Relaxed structures: Pm-3n W(110) on Pm-3m HfIr3(110)

2 cells of W(110) on 3 of HfIr3(110), with [1-10] along [1-11]; the film is strained by −4.5% and −4.5% in the plane and +4.3% along its normal. The learned potential PET-MAD placed the film on the substrate, for up to three pairs of terminations. DFT then relaxed up to 6 Å on each side of the interface, with the rest of the substrate held and the rest of the film rigid, and the same atoms of each slab alone.

The interface (Hf15Ir45W64), relaxed in r2SCAN+rVV10:
124
Lattice="3.926 5.5522 0 -7.852 5.5522 0 0 0 40.96" pbc="T T F"
Hf -3.926 2.776 6.693
Hf 0 2.776 6.693
Ir -3.925 5.548 6.711
Ir 0.001 5.548 6.711
Hf -3.926 8.328 6.693
Ir -3.925 11.1 6.711
Ir -5.888 4.165 7.928
Ir -1.962 4.165 7.928
Ir 1.964 4.165 7.928
Ir -5.888 6.935 7.931
Ir -1.962 6.935 7.931
Ir 1.964 6.935 7.931
Ir -3.924 2.775 9.338
Ir 0.002 2.775 9.338
Ir -3.924 8.327 9.338
Hf -3.929 5.552 9.393
Hf -0.002 5.552 9.393
Hf 3.924 5.552 9.393
Ir -1.963 1.394 10.753
Ir -1.963 4.156 10.755
Ir 1.963 4.156 10.755
Ir -5.889 6.946 10.753
Ir -1.963 6.946 10.753
Ir -1.963 9.708 10.755
Ir 0 0 12.149
Hf -3.926 2.776 12.149
Hf 0 2.776 12.149
Ir -3.926 5.552 12.149
Ir 0 5.552 12.149
Hf -3.926 8.328 12.149
Ir -1.963 1.388 13.537
Ir -5.889 4.164 13.537
Ir -1.963 4.164 13.537
Ir 1.963 4.164 13.537
Ir -5.889 6.94 13.537
Ir -1.963 6.94 13.537
Hf 0.001 0.007 14.898
Ir -3.925 2.775 14.926
Hf -0.001 5.545 14.898
Ir -3.928 8.329 14.926
Ir 0 2.776 14.972
Hf -3.926 5.552 14.973
Ir -1.964 1.401 16.279
Ir 1.964 4.151 16.279
Ir -1.944 6.937 16.3
Ir -1.982 9.719 16.3
Ir -1.948 4.178 16.378
Ir -5.904 6.927 16.378
Hf -3.919 2.819 17.633
Hf -3.933 8.285 17.633
Ir -0.001 0.048 17.746
Ir 0 5.505 17.746
Hf 0 2.776 17.784
Ir -3.926 5.552 17.826
Ir 1.995 4.195 18.981
Ir -5.93 4.28 18.991
Ir -1.923 6.824 18.991
Ir 1.93 6.909 18.982
Ir -1.968 4.157 19.509
Ir -5.884 6.947 19.509
W 3.644 5.499 20.417
W 0.28 5.605 20.417
W -0.513 8.234 20.659
W -3.414 8.422 20.659
W -1.869 2.111 21.395
W 1.867 3.441 21.395
W -5.712 4.935 21.492
W -2.142 6.169 21.492
W 0.496 1.37 22.414
W -0.499 4.182 22.414
W -3.428 4.087 22.505
W -4.427 7.017 22.504
W 1.962 5.552 23.271
W -0.015 6.913 23.329
W -3.913 9.743 23.33
W -1.964 8.328 23.364
W -1.464 2.753 24.273
W 1.461 2.799 24.273
W -5.392 5.55 24.302
W -2.463 5.554 24.303
W 0.005 0.694 25.214
W -3.92 3.453 25.241
W -0.008 4.858 25.214
W -3.935 7.65 25.241
W 2.459 4.173 26.161
W -1.467 6.949 26.161
W 1.464 6.932 26.161
W -2.462 9.708 26.161
W -0.004 2.773 27.099
W -1.963 4.165 27.096
W -3.93 5.549 27.099
W -5.889 6.941 27.096
W 3.427 5.545 28.033
W 0.496 5.562 28.034
W -3.43 8.338 28.034
W -0.499 8.321 28.033
W -1.965 2.082 28.956
W 1.959 3.471 28.954
W -5.891 4.858 28.956
W -1.967 6.247 28.954
W 0.492 1.389 29.891
W -3.434 4.165 29.891
W -0.495 4.161 29.89
W -4.421 6.937 29.89
W 1.962 5.548 30.805
W 0.001 6.939 30.803
W -1.964 8.324 30.805
W -3.925 9.715 30.803
W -1.491 2.745 31.713
W 1.492 2.805 31.712
W -5.417 5.522 31.713
W -2.434 5.581 31.712
W -0.007 0.676 32.715
W -3.933 3.452 32.715
W 0.009 4.871 32.714
W -3.917 7.647 32.714
W 2.489 4.21 33.615
W 1.438 6.885 33.612
W -1.437 6.986 33.615
W -2.488 9.661 33.612
W 0.004 2.768 34.303
W -1.955 4.162 34.309
W -3.922 5.544 34.303
W -5.881 6.938 34.309

The strained slab of Pm-3n W(110) alone (W64), relaxed in r2SCAN+rVV10:
64
Lattice="3.926 5.5522 0 -7.852 5.5522 0 0 0 26.88" pbc="T T F"
W 3.299 5.373 6.605
W 0.609 5.731 6.605
W -0.627 8.148 6.605
W -3.317 8.508 6.605
W -1.909 2.172 7.302
W 1.89 3.38 7.302
W -5.834 4.948 7.302
W -2.036 6.156 7.302
W 0.459 1.357 8.352
W -3.467 4.133 8.352
W -0.478 4.196 8.352
W -4.404 6.972 8.352
W 1.954 5.552 9.24
W -0.009 6.94 9.24
W -1.972 8.328 9.24
W -3.935 9.716 9.24
W -1.484 2.773 10.169
W 1.466 2.78 10.169
W -5.41 5.549 10.169
W -2.46 5.556 10.169
W -0.012 0.691 11.117
W -3.938 3.467 11.117
W -0.006 4.861 11.118
W -3.932 7.637 11.118
W 2.451 4.173 12.054
W -1.475 6.949 12.054
W 1.456 6.933 12.054
W -2.47 9.709 12.054
W -0.012 2.774 12.992
W -1.971 4.166 12.989
W -3.938 5.55 12.992
W -5.897 6.942 12.989
W 3.419 5.545 13.927
W 0.488 5.562 13.927
W -3.438 8.338 13.927
W -0.507 8.321 13.927
W -1.973 2.083 14.85
W 1.951 3.471 14.847
W -5.899 4.859 14.85
W -1.975 6.247 14.847
W 0.484 1.39 15.784
W -3.442 4.166 15.784
W -0.503 4.162 15.783
W -4.429 6.938 15.783
W 1.955 5.548 16.699
W -0.006 6.939 16.696
W -1.971 8.324 16.699
W -3.933 9.716 16.696
W -1.498 2.746 17.607
W 1.484 2.805 17.605
W -5.424 5.522 17.607
W -2.442 5.581 17.605
W -0.015 0.677 18.608
W -3.941 3.453 18.608
W 0.001 4.872 18.607
W -3.925 7.648 18.607
W 2.481 4.21 19.508
W 1.43 6.885 19.506
W -1.445 6.986 19.508
W -2.496 9.661 19.506
W -0.004 2.769 20.197
W -1.963 4.163 20.202
W -3.93 5.545 20.197
W -5.889 6.939 20.202

The interface (Hf15Ir45W64), relaxed in r2SCAN+rVV10:
124
Lattice="3.926 5.5522 0 -7.852 5.5522 0 0 0 43.2" pbc="T T F"
Hf -3.926 2.776 7.471
Hf 0 2.776 7.471
Ir -3.925 5.548 7.488
Ir 0.001 5.548 7.488
Hf -3.926 8.328 7.471
Ir -3.925 11.1 7.488
Ir -5.888 4.165 8.705
Ir -1.962 4.165 8.705
Ir 1.964 4.165 8.705
Ir -5.888 6.935 8.709
Ir -1.962 6.935 8.709
Ir 1.964 6.935 8.709
Ir -3.924 2.775 10.116
Ir 0.002 2.775 10.116
Ir -3.924 8.327 10.116
Hf -3.929 5.552 10.171
Hf -0.002 5.552 10.171
Hf 3.924 5.552 10.171
Ir -1.963 1.394 11.531
Ir -1.963 4.156 11.533
Ir 1.963 4.156 11.533
Ir -5.889 6.946 11.531
Ir -1.963 6.946 11.531
Ir -1.963 9.708 11.533
Ir 0 0 12.926
Hf -3.926 2.776 12.926
Hf 0 2.776 12.926
Ir -3.926 5.552 12.926
Ir 0 5.552 12.926
Hf -3.926 8.328 12.926
Ir -1.963 1.388 14.314
Ir -5.889 4.164 14.314
Ir -1.963 4.164 14.314
Ir 1.963 4.164 14.314
Ir -5.889 6.94 14.314
Ir -1.963 6.94 14.314
Ir -0.006 2.774 15.728
Hf -7.844 5.55 15.654
Hf -0.001 5.549 15.731
Hf -3.934 5.553 15.709
Ir -3.932 8.337 15.716
Ir 0.007 8.322 15.669
Ir 1.955 4.156 17.08
Ir -5.893 6.945 17.126
Ir -1.978 6.941 17.081
Ir 1.993 6.914 17.122
Ir -1.972 9.705 17.081
Ir -1.954 4.183 17.153
Hf -0.003 8.293 18.28
Ir -3.909 11.09 18.423
Hf -0.011 2.82 18.474
Ir -3.941 5.591 18.473
Hf -3.917 8.336 18.516
Ir 0.018 5.557 18.616
Ir 1.963 4.187 19.788
Ir -2.046 6.834 19.807
Ir -5.628 4.209 19.901
Ir -1.685 1.393 19.996
Ir -2.272 4.062 20.041
Ir -5.983 6.832 19.957
W -3.837 10.567 20.977
W 0.037 7.676 21.068
W -5.31 8.268 21.849
W -1.412 5.433 21.907
W -2.466 8.365 21.877
W 1.477 5.57 21.976
W 0.083 1.417 22.869
W -1.894 2.809 22.852
W -3.846 4.195 22.857
W -5.811 5.603 22.853
W -3.387 6.952 23.727
W -4.378 9.75 23.744
W 0.53 4.158 23.76
W -0.47 6.963 23.755
W -1.912 4.886 24.716
W 2.001 6.274 24.695
W -5.826 7.668 24.7
W -1.926 9.054 24.676
W -3.396 2.803 25.616
W -0.445 2.804 25.635
W -7.316 5.581 25.619
W -4.366 5.587 25.626
W 2.012 4.195 26.559
W 0.05 5.58 26.562
W -1.915 6.972 26.559
W -3.875 8.358 26.558
W -1.417 1.427 27.506
W -5.343 4.203 27.506
W -2.413 4.186 27.505
W -6.339 6.962 27.505
W 0.047 3.5 28.428
W -3.879 6.276 28.428
W 0.046 7.664 28.426
W -3.88 10.44 28.426
W -1.418 5.59 29.349
W 1.513 5.573 29.349
W -2.413 8.35 29.349
W -5.344 8.366 29.349
W 0.047 1.41 30.298
W -1.917 2.802 30.297
W -3.879 4.186 30.298
W -5.842 5.578 30.297
W 0.539 4.193 31.203
W -3.387 6.969 31.203
W -0.434 6.983 31.213
W -4.36 9.759 31.213
W -1.919 4.879 32.114
W 2.007 6.268 32.11
W -5.845 7.655 32.114
W -1.919 9.044 32.11
W -0.466 2.767 33.067
W -4.392 5.543 33.067
W -3.385 2.8 33.211
W -7.311 5.577 33.211
W 1.998 4.177 33.868
W 0.047 5.56 33.872
W -1.928 6.953 33.868
W -3.879 8.336 33.872
W -1.421 1.411 34.901
W -5.347 4.188 34.901
W -2.286 4.351 34.942
W -6.212 7.127 34.942
W -0.041 3.372 35.767
W -3.967 6.148 35.767

The strained slab of Pm-3n W(110) alone (W64), relaxed in r2SCAN+rVV10:
64
Lattice="3.926 5.5522 0 -7.852 5.5522 0 0 0 28" pbc="T T F"
W -0.056 7.505 6.66
W -3.982 10.281 6.66
W 1.618 5.708 7.428
W -2.308 8.485 7.428
W -1.493 5.473 7.558
W -5.419 8.249 7.557
W 0.025 1.356 8.502
W -1.954 2.756 8.502
W -3.901 4.132 8.502
W -5.88 5.532 8.502
W 0.489 4.112 9.075
W -3.437 6.888 9.075
W -0.494 6.886 9.318
W -4.42 9.662 9.318
W -1.932 4.852 10.311
W 1.976 6.214 10.27
W -5.858 7.628 10.311
W -1.951 8.99 10.27
W -3.406 2.767 11.197
W -0.446 2.79 11.171
W -7.332 5.543 11.196
W -4.372 5.566 11.171
W 1.991 4.16 12.133
W 0.034 5.545 12.135
W -1.935 6.937 12.135
W -3.892 8.32 12.134
W -1.431 1.394 13.076
W -5.357 4.17 13.076
W -2.427 4.153 13.075
W -6.353 6.929 13.075
W 0.033 3.467 13.998
W -3.893 6.243 13.998
W 0.032 7.631 13.996
W -3.894 10.408 13.996
W 1.499 5.541 14.919
W -1.431 5.557 14.919
W -5.357 8.333 14.919
W -2.427 8.317 14.919
W 0.033 1.377 15.868
W -1.93 2.769 15.867
W -3.893 4.153 15.868
W -5.856 5.545 15.867
W 0.525 4.16 16.773
W -3.401 6.936 16.773
W -0.448 6.95 16.783
W -4.374 9.726 16.783
W -1.933 4.846 17.684
W 1.994 6.235 17.68
W -5.859 7.622 17.684
W -1.932 9.011 17.68
W -0.48 2.734 18.637
W -4.406 5.511 18.637
W -3.398 2.768 18.781
W -7.324 5.544 18.781
W 1.984 4.144 19.438
W 0.033 5.527 19.442
W -1.942 6.92 19.438
W -3.893 8.303 19.442
W -1.435 1.379 20.471
W -5.361 4.155 20.471
W -2.3 4.319 20.512
W -6.226 7.095 20.512
W -0.055 3.339 21.337
W -3.981 6.115 21.337

The interface (Hf15Ir45W64), relaxed in r2SCAN+rVV10:
124
Lattice="3.926 5.5522 0 -7.852 5.5522 0 0 0 40.96" pbc="T T F"
Ir -1.963 1.401 6.628
Ir -1.96 4.157 6.626
Ir 1.966 4.157 6.626
Ir -5.889 6.953 6.628
Ir -1.963 6.953 6.628
Ir -1.96 9.709 6.626
Ir -3.923 2.779 7.826
Ir 0.003 2.779 7.826
Ir -3.923 8.332 7.826
Hf 0 0.004 7.885
Hf -3.926 5.556 7.885
Hf 0 5.557 7.885
Ir -5.89 4.173 9.272
Ir -1.964 4.173 9.272
Ir 1.962 4.173 9.272
Ir -5.888 6.932 9.272
Ir -1.962 6.932 9.272
Ir 1.964 6.932 9.272
Hf -3.928 2.778 10.654
Hf -0.002 2.778 10.654
Ir -7.85 5.553 10.664
Ir -3.924 5.553 10.664
Ir 0.002 5.553 10.664
Hf -3.928 8.33 10.654
Ir -1.963 1.388 12.046
Ir -5.889 4.164 12.046
Ir -1.963 4.164 12.046
Ir 1.963 4.164 12.046
Ir -5.889 6.94 12.046
Ir -1.963 6.94 12.046
Hf 0 0 13.434
Ir -3.926 2.776 13.434
Ir 0 2.776 13.434
Hf -3.926 5.552 13.434
Hf 0 5.552 13.434
Ir -3.926 8.328 13.434
Ir -1.961 4.173 14.819
Ir 1.964 4.162 14.832
Ir -5.884 6.949 14.822
Ir -1.963 6.942 14.832
Ir 1.961 6.932 14.819
Ir -1.967 9.708 14.822
Hf -3.876 2.783 16.146
Hf -0.051 2.769 16.146
Ir -7.835 5.552 16.171
Ir -3.943 5.552 16.171
Ir 0 5.552 16.257
Hf -3.925 8.328 16.269
Ir 1.868 4.105 17.602
Ir -1.868 6.999 17.605
Ir -5.819 4.13 17.708
Ir -1.955 4.194 17.705
Ir 1.957 6.91 17.705
Ir -5.958 6.974 17.708
Hf -3.87 5.767 18.739
Hf -3.982 10.888 18.74
Ir -0.005 2.815 18.973
Ir 0.007 8.29 18.973
Hf 0.001 5.552 19.123
Ir -3.911 8.329 19.864
W -1.483 1.517 20.648
W -2.435 4.035 20.647
W -5.44 4.224 20.583
W -6.329 6.881 20.58
W 0.12 3.53 21.488
W -3.813 6.241 21.52
W -0.11 7.574 21.488
W -4.028 10.416 21.521
W -1.463 5.493 22.517
W 1.474 5.61 22.517
W -5.393 8.284 22.487
W -2.448 8.372 22.489
W 0.021 1.416 23.38
W -1.958 2.776 23.401
W -3.937 4.136 23.38
W -5.883 5.553 23.375
W 0.511 4.159 24.346
W -3.425 6.927 24.325
W -0.5 6.944 24.346
W -4.416 9.728 24.325
W -1.958 4.848 25.28
W 1.969 6.256 25.28
W -5.87 7.633 25.276
W -1.97 9.023 25.277
W -3.423 2.784 26.213
W -0.492 2.768 26.213
W -4.418 5.544 26.213
W -7.349 5.56 26.213
W 0.007 5.553 27.148
W -3.919 8.329 27.148
W 1.967 4.161 27.151
W -1.959 6.937 27.151
W -1.46 1.397 28.086
W -5.386 4.173 28.086
W -2.455 4.156 28.086
W -6.381 6.933 28.086
W 0.005 3.47 29.009
W -3.921 6.246 29.009
W 0.003 7.635 29.006
W -3.923 10.411 29.006
W 1.475 5.549 29.942
W -1.464 5.553 29.943
W -5.39 8.329 29.943
W -2.451 8.325 29.942
W 0.007 1.383 30.858
W -1.954 2.775 30.855
W -3.919 4.16 30.858
W -5.88 5.551 30.855
W 0.48 4.133 31.765
W -3.446 6.91 31.765
W -0.463 6.969 31.764
W -4.389 9.745 31.764
W -1.963 4.84 32.767
W 1.979 6.259 32.766
W -5.889 7.616 32.767
W -1.947 9.035 32.766
W -0.518 2.72 33.664
W -3.393 2.821 33.667
W -4.444 5.497 33.664
W -7.319 5.597 33.667
W 1.974 4.156 34.356
W 0.015 5.55 34.361
W -1.952 6.932 34.356
W -3.911 8.326 34.361
